Relaxed surfaces of LiNiSb (F-43m)

Miller indices refer to the conventional cell with roughly a = 5.8 Å. A slab's termination, or an adsorbate's site, needn't be the most stable one. Unless it was free, the lattice is the bulk crystal's, which may come from another functional.

A (210) slab (20 Li, 20 Ni and 20 Sb atoms), relaxed in r2SCAN+rVV10:
60
Lattice="5.8437 0 0 0 13.0668 0 0 0 27.3468" pbc="T T F"
Sb 5.175 0.153 7.448
Li 1.251 11.09 7.526
Ni 4.178 11.095 7.963
Li 5.638 2.771 8.141
Li 1.698 7.309 8.521
Sb 2.732 2.681 8.628
Sb 5.355 9.052 8.57
Ni 1.236 0.716 8.957
Ni 4.295 6.916 9.314
Sb 0.16 5.126 9.637
Ni 2.744 5.053 9.779
Li 5.698 11.769 9.822
Sb 2.765 11.884 9.796
Ni 1.369 9.784 10.13
Ni 4.349 3.391 10.379
Li 2.834 1.324 11.047
Sb 5.759 1.368 11.035
Li 0.012 7.915 11.076
Sb 2.847 7.958 11.05
Li 4.346 5.842 11.664
Ni 1.492 5.893 11.659
Ni 4.326 12.43 11.708
Li 2.844 10.454 12.314
Sb 5.814 10.458 12.312
Sb 2.825 3.83 12.39
Li 0.04 3.873 12.356
Ni 4.354 8.488 13.018
Ni 1.404 1.894 13.098
Li 5.764 13.003 13.611
Sb 0.034 6.559 13.677
Li 2.842 6.597 13.736
Sb 2.956 13.041 13.67
Ni 4.326 4.639 14.248
Ni 1.432 11.112 14.329
Li 2.961 2.661 14.99
Sb 5.746 2.704 14.956
Sb 2.892 9.142 15.035
Li 5.766 9.146 15.033
Ni 1.404 7.17 15.639
Ni 4.414 0.641 15.688
Li 1.424 0.691 15.683
Sb 2.837 5.165 16.311
Li 5.756 5.21 16.299
Sb 5.769 11.643 16.297
Li 2.934 11.685 16.271
Ni 1.428 3.143 16.968
Ni 4.29 9.817 17.217
Li 2.776 7.831 17.525
Ni 5.665 1.48 17.568
Sb 5.687 7.717 17.551
Sb 3.082 1.408 17.71
Ni 1.373 12.684 18.033
Ni 4.158 5.817 18.389
Sb 5.654 3.853 18.719
Sb 2.434 10.548 18.777
Li 4.62 12.291 18.826
Li 2.716 3.762 19.206
Ni 1.256 8.505 19.384
Li 4.173 8.51 19.82
Sb 2.253 6.38 19.899

A (210) slab (10 Li, 10 Ni and 10 Sb atoms), relaxed in r2SCAN+rVV10 with the first 12 atoms held:
30
Lattice="5.8437 0 0 -2.9218 6.5334 0 0 0 26.6935" pbc="T T F"
Sb 0 5.227 11.06
Li 2.922 5.227 11.06
Ni -1.461 3.267 11.713
Sb 0 1.307 12.367
Li 2.922 1.307 12.367
Ni 1.461 5.88 13.02
Li 0 3.92 13.673
Sb 2.922 3.92 13.673
Ni 1.461 1.96 14.327
Li 0 0 14.98
Sb 2.922 0 14.98
Ni -1.461 4.573 15.633
Li 2.985 4.104 7.015
Sb -0.013 3.802 7.192
Ni 4.456 2.003 7.973
Li -0.185 6.493 8.216
Sb 5.749 0.036 8.579
Ni 1.403 4.587 9.021
Li 0.023 2.642 9.826
Sb 2.894 2.644 9.755
Ni 1.469 0.653 10.405
Li 2.935 2.591 16.239
Sb 0.009 2.608 16.31
Ni 4.323 0.679 17.001
Sb 2.874 5.255 17.524
Li -0.024 5.176 17.624
Ni 1.607 3.224 18.122
Sb 2.763 1.208 18.876
Li -0.137 1.426 19.064
Ni -1.591 5.879 19.399

A (111) slab (5 Li, 5 Ni and 5 Sb atoms), relaxed in r2SCAN+rVV10 with the first 7 atoms held:
15
Lattice="4.1321 0 0 -2.066 3.5785 0 0 0 29.4623" pbc="T T F"
Ni 0 0 11.357
Sb 0 2.386 12.201
Li 0 0 13.888
Ni 0 2.386 14.731
Sb 2.066 1.193 15.575
Li 0 2.386 17.262
Ni 2.066 1.193 18.105
Li 0 2.386 7.17
Ni 2.066 1.193 8.188
Sb 0 0 8.789
Li 2.066 1.193 10.587
Sb 0 0 18.996
Li 2.066 1.193 20.606
Ni 0 0 21.527
Sb 0 2.386 22.167

A (110) slab (8 Li, 8 Ni and 8 Sb atoms), relaxed in r2SCAN+rVV10:
24
Lattice="4.1321 0 0 0 5.8437 0 0 0 28.7423" pbc="T T F"
Li 0 3.012 6.965
Sb 0 0.093 7.197
Ni 2.066 1.357 7.296
Ni 0 4.389 9.142
Sb 2.066 2.911 9.209
Li 2.066 5.815 9.273
Li 0 2.927 11.243
Ni 2.066 1.452 11.287
Sb 0 5.823 11.258
Sb 2.066 2.92 13.337
Ni 0 4.374 13.339
Li 2.066 5.832 13.34
Ni 2.066 1.452 15.404
Li 0 2.911 15.402
Sb 0 5.842 15.406
Li 2.066 0.005 17.5
Sb 2.066 2.901 17.484
Ni 0 4.374 17.455
Li 0 2.893 19.469
Sb 0 5.833 19.534
Ni 2.066 1.467 19.6
Ni 0 4.279 21.446
Sb 2.066 3.014 21.545
Li 2.066 0.09 21.777

A (331) slab (10 Li, 10 Ni and 10 Sb atoms), relaxed in r2SCAN+rVV10 with the first 12 atoms held:
30
Lattice="4.1321 0 0 2.066 9.0057 0 0 0 27.016" pbc="T T F"
Li 4.132 3.792 11.162
Ni 2.066 2.37 11.497
Sb 4.132 0.948 11.832
Li 2.066 7.11 12.503
Ni 4.132 5.688 12.838
Sb 2.066 4.266 13.173
Li 2.066 1.422 13.843
Ni 0 0 14.178
Sb 4.132 7.584 14.513
Li 4.132 4.74 15.184
Ni 2.066 3.318 15.519
Sb 4.132 1.896 15.854
Li 4.132 2.875 7.141
Ni 2.066 1.319 7.596
Sb 4.132 0.056 7.816
Li 2.066 6.187 8.308
Ni 4.132 4.701 9.003
Sb 2.066 3.328 9.065
Li 2.066 0.491 9.861
Ni 2.066 8.074 10.105
Sb 4.132 6.666 10.494
Li 2.066 8.095 16.514
Ni 4.132 6.651 16.877
Sb 2.066 5.224 17.197
Li 2.066 2.354 17.801
Ni 4.132 0.969 18.254
Sb 4.132 8.602 18.397
Ni 2.066 4.155 19.413
Li 4.132 5.862 19.369
Sb 4.132 2.945 19.757
